Relaxed structures from a DFT study of randomly placed Si vacancies in TiSi (Pnma); 6.2 per 100 lattice sites, or 12% of the Si sites

They can include metastable forms, forms that only their symmetry keeps from distorting, and reference structures, such as a clean host or a free molecule. Many lattices were held, and may come from another functional. Learned potentials proposed many of the starting structures, and made any amorphous part.

A periodic cell (84 Si and 96 Ti atoms), relaxed in PBEsol with the lattice free:
180
Lattice="-12.9269 -0.0008 -0.0362 -0.001 -14.2308 -0.0109 0.0413 0.0114 14.8552" pbc="T T T"
Ti -11.818 -13.329 0.578
Ti -5.286 -13.288 0.601
Si -3.436 -11.434 0.618
Ti -11.857 -9.767 0.612
Ti -5.368 -9.789 0.58
Si -3.461 -8.142 0.613
Ti -5.288 -6.273 0.613
Ti -11.807 -6.22 0.592
Ti -11.814 -2.674 0.612
Ti -5.307 -2.68 0.598
Si -10.023 -11.559 0.71
Si -10.01 -8.004 0.71
Si -3.482 -4.473 0.716
Si -10.017 -4.442 0.718
Si -10 -0.884 0.702
Si -3.504 -0.877 0.717
Si -6.753 -11.558 1.73
Si -6.767 -8.007 1.718
Si -6.725 -4.463 1.728
Si -6.714 -0.874 1.725
Ti -8.554 -13.345 1.828
Ti -2.087 -13.296 1.796
Ti -8.577 -9.78 1.842
Ti -1.991 -9.768 1.849
Ti -8.562 -6.221 1.816
Ti -8.538 -2.669 1.802
Ti -2.076 -2.687 1.811
Si -0.287 -0.877 1.768
Si -0.231 -7.895 1.873
Ti -2.157 -6.29 1.862
Si -12.704 -13.224 3.041
Ti -4.377 -7.99 3.007
Ti -10.83 -11.549 3.08
Ti -4.305 -11.513 3.059
Si -12.652 -9.818 3.085
Ti -10.829 -8.031 3.12
Ti -10.855 -4.46 3.106
Ti -4.344 -4.49 3.099
Si -12.694 -2.762 3.07
Ti -10.879 -0.855 3.097
Ti -4.339 -0.891 3.099
Si -6.134 -13.325 3.174
Si -6.166 -9.776 3.174
Si -6.181 -6.237 3.189
Si -6.164 -2.674 3.181
Si -2.92 -13.326 4.198
Si -9.437 -6.226 4.194
Si -9.419 -2.665 4.171
Si -2.907 -2.69 4.199
Si -9.441 -13.249 4.288
Ti -7.559 -11.561 4.304
Ti -1.148 -11.5 4.306
Si -9.432 -9.875 4.305
Si -2.941 -9.603 4.304
Ti -7.617 -8.013 4.3
Si -2.965 -6.369 4.332
Ti -7.596 -4.455 4.308
Ti -1.146 -4.533 4.269
Ti -7.606 -0.87 4.295
Ti -1.099 -0.885 4.301
Ti -0.993 -7.94 4.354
Ti -11.806 -13.35 5.493
Ti -11.791 -9.738 5.526
Ti -11.81 -2.721 5.504
Ti -5.283 -13.325 5.569
Si -3.476 -11.507 5.629
Ti -5.303 -9.759 5.572
Ti -11.767 -6.208 5.556
Ti -5.285 -6.236 5.568
Si -3.479 -4.474 5.644
Ti -5.29 -2.704 5.567
Si -9.995 -0.891 5.638
Si -9.969 -8.005 5.655
Si -9.963 -4.441 5.657
Si -3.49 -0.907 5.658
Si -6.763 -11.552 6.668
Si -0.232 -11.547 6.666
Si -6.709 -7.975 6.685
Ti -1.921 -6.097 6.749
Ti -2.041 -2.713 6.749
Si -6.719 -0.921 6.691
Si -0.253 -0.911 6.69
Ti -8.534 -13.362 6.751
Ti -2.061 -13.33 6.752
Ti -8.528 -9.755 6.763
Ti -2.031 -9.748 6.758
Si -0.231 -7.92 6.784
Ti -8.548 -6.216 6.76
Ti -8.545 -2.679 6.75
Ti -10.787 -11.548 8.002
Ti -4.345 -11.54 8.019
Ti -10.813 -7.985 8.036
Ti -4.386 -7.943 8.041
Si -6.221 -6.075 7.993
Ti -10.796 -4.459 8.027
Ti -4.284 -4.46 8.023
Si -12.647 -2.769 8.008
Si -6.206 -2.804 8.024
Ti -10.829 -0.9 8.031
Si -12.611 -13.331 8.083
Si -6.165 -13.342 8.113
Si -12.613 -9.766 8.087
Si -6.168 -9.767 8.124
Ti -4.365 -0.928 8.052
Si -9.376 -13.348 9.145
Si -2.924 -13.341 9.141
Si -9.366 -9.759 9.145
Si -2.916 -9.752 9.143
Si -2.851 -6.231 9.119
Si -9.39 -2.678 9.141
Si -9.414 -6.217 9.156
Si -2.89 -2.676 9.159
Ti -1.088 -0.888 9.249
Ti -7.563 -11.552 9.273
Ti -1.109 -11.549 9.252
Ti -7.548 -7.961 9.274
Ti -1.079 -8.002 9.283
Ti -1.09 -4.453 9.277
Ti -7.588 -4.445 9.348
Ti -7.547 -0.925 9.271
Ti -5.293 -6.22 10.401
Ti -11.783 -13.311 10.483
Ti -5.285 -13.344 10.476
Ti -11.749 -9.776 10.452
Ti -5.333 -9.761 10.515
Ti -11.812 -6.253 10.477
Ti -11.799 -2.671 10.462
Ti -5.331 -2.676 10.493
Si -9.952 -11.55 10.594
Si -3.506 -11.546 10.591
Si -9.961 -8 10.62
Si -3.497 -7.991 10.6
Si -3.477 -4.46 10.599
Si -9.993 -4.445 10.616
Si -9.969 -0.898 10.612
Si -3.491 -0.895 10.612
Ti -8.558 -13.336 11.713
Ti -2.07 -13.306 11.705
Si -6.664 -11.658 11.741
Si -0.245 -11.449 11.702
Ti -8.486 -9.77 11.708
Ti -2.119 -9.78 11.738
Si -6.653 -7.869 11.746
Ti -2.05 -6.252 11.719
Ti -8.566 -6.215 11.726
Si -0.262 -4.457 11.663
Ti -8.475 -2.684 11.701
Ti -2.067 -2.672 11.726
Si -0.262 -0.87 11.655
Si -6.67 -0.79 11.733
Si -0.23 -8.122 11.764
Si -6.644 -4.572 11.758
Ti -10.835 -11.546 12.988
Ti -4.335 -11.512 13.002
Ti -10.832 -8.007 13.017
Ti -4.323 -8.04 13.008
Ti -10.842 -4.459 13.014
Ti -4.322 -4.466 13.005
Ti -10.839 -0.854 13.007
Ti -4.334 -0.868 13.013
Si -12.668 -13.273 13.053
Si -6.148 -9.767 13.06
Si -12.648 -6.264 13.069
Si -12.637 -2.662 13.069
Si -6.136 -2.669 13.058
Si -9.35 -13.317 14.088
Si -2.923 -13.28 14.1
Ti -1.149 -11.369 14.144
Si -9.406 -9.778 14.098
Si -2.903 -6.276 14.12
Si -9.362 -6.219 14.101
Si -9.376 -2.657 14.094
Si -2.902 -2.668 14.107
Ti -7.563 -11.534 14.196
Ti -7.583 -8.007 14.188
Ti -7.565 -4.437 14.202
Ti -7.558 -0.883 14.196
Ti -1.114 -0.854 14.227
Ti -1.064 -8.105 14.282
Ti -1.092 -4.473 14.26

A periodic cell (84 Si and 96 Ti atoms), relaxed in PBEsol with the lattice free:
180
Lattice="-12.8862 -0.0022 0.0036 0.0008 -10.7221 -9.9014 -0.0045 -10.7144 9.8932" pbc="T T T"
Si -6.69 -11.6 -8.15
Ti -8.5 -9.83 -8.066
Ti -2.201 -9.703 -8.041
Si -12.669 -13.273 -6.795
Ti -10.79 -11.603 -6.791
Ti -4.3 -11.578 -6.789
Si -12.714 -9.92 -6.813
Ti -10.842 -8.069 -6.782
Si -6.119 -13.387 -6.714
Si -6.091 -9.823 -6.674
Ti -4.276 -8.048 -6.617
Si -9.368 -13.388 -5.675
Si -2.927 -13.386 -5.672
Si -9.381 -9.821 -5.674
Si -9.382 -6.27 -5.669
Ti -7.557 -15.171 -5.568
Ti -1.125 -15.186 -5.568
Ti -7.562 -11.604 -5.587
Ti -1.29 -8.102 -5.644
Ti -7.568 -8.045 -5.559
Ti -1.167 -11.572 -5.526
Ti -11.754 -13.402 -4.379
Ti -11.809 -9.838 -4.366
Ti -5.302 -13.414 -4.313
Si -3.498 -11.548 -4.298
Ti -5.289 -9.793 -4.302
Ti -5.108 -6.383 -4.313
Ti -11.785 -6.241 -4.338
Si -9.955 -15.178 -4.226
Si -3.505 -15.211 -4.237
Si -9.953 -11.61 -4.217
Si -9.992 -8.04 -4.217
Si -0.337 -8.025 -3.254
Si -6.714 -11.602 -3.206
Ti -2.062 -9.863 -3.156
Si -6.694 -8.011 -3.193
Ti -2.154 -6.292 -3.193
Ti -8.545 -16.978 -3.116
Ti -2.08 -16.937 -3.083
Si -6.672 -15.292 -3.116
Si -0.245 -15.082 -3.1
Ti -8.508 -13.42 -3.113
Ti -2.131 -13.397 -3.126
Si -0.241 -11.723 -3.106
Ti -8.524 -9.804 -3.112
Ti -8.551 -6.272 -3.087
Ti -4.356 -11.617 -1.865
Ti -4.355 -8.008 -1.877
Si -12.709 -6.149 -1.904
Si -6.176 -6.137 -1.884
Ti -10.824 -4.463 -1.879
Ti -4.326 -4.435 -1.879
Si -6.19 -2.663 -1.883
Ti -10.791 -18.759 -1.849
Ti -4.428 -18.783 -1.798
Si -12.605 -16.968 -1.78
Ti -10.797 -15.207 -1.825
Ti -4.345 -15.228 -1.829
Si -6.15 -13.426 -1.766
Ti -10.807 -11.618 -1.829
Si -12.616 -9.831 -1.8
Ti -10.835 -7.98 -1.835
Si -12.651 -2.749 -1.832
Si -6.158 -9.81 -1.744
Si -2.926 -9.818 -0.753
Si -2.926 -6.235 -0.757
Si -9.363 -20.553 -0.738
Si -2.959 -20.452 -0.652
Ti -1.103 -18.762 -0.656
Si -9.32 -16.99 -0.737
Si -9.399 -13.419 -0.732
Si -2.905 -13.418 -0.747
Ti -1.13 -11.614 -0.657
Si -9.384 -9.809 -0.738
Ti -7.588 -7.973 -0.655
Ti -1.12 -8.026 -0.672
Si -2.919 -2.665 -0.737
Ti -7.518 -18.787 -0.604
Si -2.988 -17.083 -0.645
Ti -7.552 -15.2 -0.625
Ti -1.158 -15.244 -0.645
Ti -7.58 -11.624 -0.641
Si -9.429 -6.126 -0.634
Ti -7.542 -4.433 -0.646
Ti -1.132 -4.447 -0.596
Si -9.439 -2.785 -0.616
Ti -7.591 -0.944 -0.62
Ti -1.125 -0.875 -0.638
Ti -11.75 -20.551 0.624
Ti -5.296 -20.53 0.603
Ti -11.756 -16.985 0.625
Ti -11.763 -13.423 0.628
Ti -5.301 -13.424 0.636
Ti -11.757 -9.824 0.607
Ti -5.306 -9.812 0.642
Ti -11.799 -6.246 0.576
Ti -5.317 -6.244 0.593
Ti -11.783 -2.654 0.626
Ti -5.297 -2.656 0.591
Si -9.941 -18.772 0.718
Ti -5.254 -17.019 0.683
Si -9.938 -15.211 0.731
Si -3.483 -15.217 0.715
Si -9.953 -11.622 0.721
Si -3.499 -11.614 0.7
Si -9.959 -8.001 0.699
Si -3.493 -8.022 0.706
Si -3.512 -4.453 0.712
Si -9.971 -0.906 0.73
Si -3.462 -0.864 0.72
Si -0.315 -18.778 1.719
Si -0.322 -15.217 1.75
Si -0.289 -11.622 1.74
Si -6.743 -8.024 1.745
Si -0.296 -8.032 1.732
Si -6.746 -4.446 1.73
Si -6.65 -18.766 1.788
Ti -8.498 -17.001 1.848
Si -6.691 -15.221 1.773
Ti -8.511 -13.421 1.842
Ti -2.099 -13.411 1.84
Si -6.723 -11.62 1.758
Ti -8.536 -9.82 1.822
Ti -8.537 -6.229 1.823
Si -0.248 -4.436 1.763
Ti -8.519 -2.653 1.839
Ti -2.086 -2.67 1.823
Ti -2.151 -17.041 1.885
Ti -2.106 -9.831 1.864
Ti -2.093 -6.219 1.855
Ti -10.836 -15.21 3.117
Ti -4.337 -15.21 3.122
Ti -10.806 -11.634 3.114
Ti -4.352 -11.584 3.111
Ti -10.791 -8.027 3.09
Ti -4.372 -8.024 3.093
Ti -4.323 -4.476 3.115
Ti -10.817 -4.41 3.104
Si -12.687 -17.008 3.208
Si -12.635 -13.418 3.21
Si -6.135 -13.416 3.21
Si -12.596 -9.829 3.187
Si -6.173 -9.82 3.208
Si -12.592 -6.246 3.187
Si -6.169 -6.236 3.187
Si -6.097 -16.991 3.256
Si -9.375 -13.416 4.227
Si -2.969 -13.389 4.23
Si -9.368 -9.833 4.219
Si -9.381 -6.231 4.214
Ti -1.186 -15.209 4.314
Ti -7.556 -11.636 4.341
Ti -1.173 -11.589 4.308
Si -2.999 -9.718 4.345
Ti -1.109 -8.038 4.301
Si -2.957 -6.339 4.321
Ti -7.559 -15.187 4.359
Ti -7.562 -8.035 4.351
Si -3.489 -15.206 5.62
Ti -11.742 -13.405 5.593
Ti -5.342 -13.41 5.618
Ti -11.735 -9.837 5.58
Ti -5.335 -9.78 5.606
Ti -5.29 -6.288 5.574
Ti -11.767 -6.231 5.579
Si -9.947 -15.193 5.687
Si -9.905 -11.627 5.695
Si -3.567 -11.593 5.68
Si -9.956 -8.031 5.664
Si -0.286 -11.618 6.695
Si -0.326 -8.043 6.677
Ti -8.473 -13.421 6.795
Ti -2.085 -13.386 6.763
Ti -8.505 -9.804 6.768
Ti -2.102 -9.849 6.817
Si -6.678 -7.97 6.807
Si -6.217 -9.927 8.048
Ti -10.798 -11.65 8.07
Ti -4.337 -11.594 8.064
Si -12.595 -9.828 8.134

A periodic cell (84 Si and 96 Ti atoms), relaxed in PBEsol with the lattice free:
180
Lattice="6.4574 -10.6951 -0.0055 12.9004 7.1213 0.0028 -0.0009 0.0072 14.8648" pbc="T T T"
Ti 7.534 0.883 0.547
Ti 7.597 -9.809 0.611
Ti 7.594 -6.225 0.631
Ti 14.005 -6.243 0.62
Si 15.827 -4.393 0.65
Ti 7.59 -2.691 0.591
Ti 14.006 -2.677 0.576
Si 15.88 -0.986 0.617
Ti 14.038 0.867 0.594
Ti 14.037 4.447 0.623
Si 9.418 -8.038 0.73
Si 2.95 -4.459 0.709
Si 9.436 -4.466 0.734
Si 2.959 -0.891 0.695
Si 9.343 2.669 0.745
Si 9.347 -0.895 0.765
Si 6.193 -8.024 1.74
Si 12.608 2.66 1.739
Si 12.62 6.227 1.746
Ti 10.846 -6.262 1.822
Ti 4.39 -6.235 1.812
Si 6.222 -4.373 1.842
Ti 4.367 -2.665 1.814
Ti 17.283 -2.684 1.84
Si 6.226 -0.916 1.826
Si 12.611 -0.912 1.753
Si 6.211 2.593 1.842
Ti 10.791 4.456 1.837
Ti 10.769 -2.663 1.87
Ti 4.397 0.861 1.866
Ti 10.776 0.882 1.878
Ti 8.553 -8.022 3.106
Si 13.136 -6.184 3.107
Ti 8.574 -4.452 3.116
Ti 15.018 -4.483 3.079
Si 13.163 -2.777 3.073
Ti 2.105 -0.901 3.089
Ti 14.996 -0.909 3.074
Ti 8.507 2.649 3.146
Ti 15.009 2.692 3.107
Si 6.782 -9.813 3.2
Si 6.76 -6.227 3.187
Ti 8.384 -0.892 3.152
Si 13.207 0.885 3.188
Si 13.185 4.444 3.205
Si 9.992 -6.277 4.225
Si 16.408 -2.684 4.215
Si 3.613 -2.616 4.212
Si 16.44 0.896 4.211
Si 9.952 4.433 4.229
Ti 5.328 -8.027 4.304
Ti 5.36 -4.43 4.312
Ti 11.727 -4.436 4.303
Si 9.881 -2.564 4.307
Ti 11.808 -0.92 4.302
Ti 5.444 -0.775 4.269
Si 9.888 0.767 4.32
Ti 5.347 2.574 4.304
Ti 11.739 2.629 4.305
Ti 11.752 6.231 4.31
Ti 14.02 -2.667 5.549
Si 3.051 -0.76 5.534
Ti 7.576 -9.813 5.585
Si 9.46 -8.138 5.573
Ti 7.623 -6.259 5.59
Ti 14.016 -6.277 5.555
Ti 7.578 -2.624 5.584
Ti 7.552 0.864 5.592
Ti 14.054 0.897 5.578
Ti 14.084 4.497 5.588
Si 15.819 -4.471 5.669
Si 2.978 -4.427 5.65
Si 9.396 -4.438 5.656
Si 15.845 -0.892 5.664
Si 9.382 2.635 5.673
Si 6.168 -8.026 6.713
Si 12.607 -4.46 6.696
Si 6.186 -4.438 6.704
Si 6.177 -0.881 6.721
Si 12.586 -0.882 6.684
Si 6.159 2.655 6.715
Si 12.613 2.681 6.693
Si 12.592 6.228 6.701
Ti 10.799 -6.262 6.783
Ti 4.369 -6.223 6.786
Ti 10.801 -2.66 6.791
Ti 17.246 -2.688 6.802
Ti 4.357 -2.643 6.823
Ti 10.798 0.887 6.831
Ti 10.778 4.443 6.83
Ti 4.371 0.897 6.89
Ti 8.579 -8.04 8.046
Ti 2.104 -0.891 7.969
Ti 8.577 -0.862 8.046
Ti 8.558 -4.452 8.061
Ti 14.997 -4.48 8.079
Si 13.178 -2.664 8.146
Ti 15.002 -0.892 8.06
Si 13.202 0.9 8.143
Ti 8.518 2.672 8.051
Ti 15.03 2.702 8.054
Si 6.745 -9.815 8.162
Si 13.174 -6.251 8.171
Si 6.744 -6.236 8.166
Si 6.763 -2.652 8.167
Si 6.76 0.886 8.197
Si 13.2 4.46 8.158
Si 9.973 -6.244 9.184
Si 9.958 -2.661 9.187
Si 16.406 -2.683 9.199
Ti 11.737 -0.853 9.249
Si 16.424 0.893 9.188
Ti 5.335 -8.03 9.311
Ti 11.767 -4.451 9.281
Ti 5.323 -4.41 9.296
Si 3.476 -2.547 9.285
Ti 5.367 -0.878 9.334
Si 3.454 0.764 9.325
Si 9.914 0.999 9.279
Ti 5.312 2.628 9.304
Ti 11.8 2.676 9.272
Si 9.903 4.351 9.3
Ti 11.738 6.211 9.276
Ti 7.624 -6.249 10.538
Ti 14.038 -2.701 10.548
Ti 14.044 0.91 10.537
Ti 7.57 -9.774 10.565
Si 9.434 -8.046 10.631
Ti 14.042 -6.378 10.602
Si 9.406 -4.451 10.645
Si 2.957 -4.424 10.623
Ti 7.589 -2.657 10.563
Si 9.413 -0.861 10.627
Si 15.805 -0.895 10.641
Ti 7.636 0.993 10.605
Ti 14.041 4.454 10.559
Si 15.82 -4.488 10.65
Ti 4.343 -6.237 11.747
Si 12.632 -4.475 11.674
Ti 4.431 -2.672 11.725
Ti 17.289 -2.656 11.745
Si 6.211 -0.793 11.737
Si 12.583 2.665 11.651
Si 12.623 6.229 11.651
Si 6.209 -7.917 11.762
Ti 10.821 -6.25 11.751
Si 6.22 -4.551 11.762
Ti 10.821 -2.659 11.751
Ti 4.441 0.946 11.759
Ti 10.722 0.972 11.758
Ti 10.788 4.445 11.775
Ti 8.556 -8.046 13.015
Ti 8.548 -4.454 13.031
Si 13.157 -2.58 13.018
Ti 2.087 -0.868 12.993
Ti 8.547 -0.878 13.021
Ti 15.011 -0.883 13.016
Si 13.119 0.783 12.989
Ti 14.957 2.645 13.017
Ti 8.477 2.655 13.05
Si 6.703 -9.789 13.104
Si 13.133 -6.309 13.056
Ti 14.925 -4.464 13.05
Si 6.734 -2.669 13.082
Si 13.169 4.455 13.116
Si 9.95 -6.244 14.13
Si 3.526 -2.673 14.107
Si 9.955 -2.667 14.138
Si 3.563 0.898 14.12
Si 16.446 0.883 14.128
Ti 5.329 -8.002 14.214
Ti 5.34 -4.448 14.248
Ti 11.789 -4.445 14.227
Ti 5.336 -0.887 14.225
Si 9.908 0.896 14.158
Ti 11.745 2.651 14.216
Si 9.914 4.461 14.151
Ti 11.735 6.243 14.223
Ti 11.722 -0.886 14.257
Ti 5.321 2.698 14.292
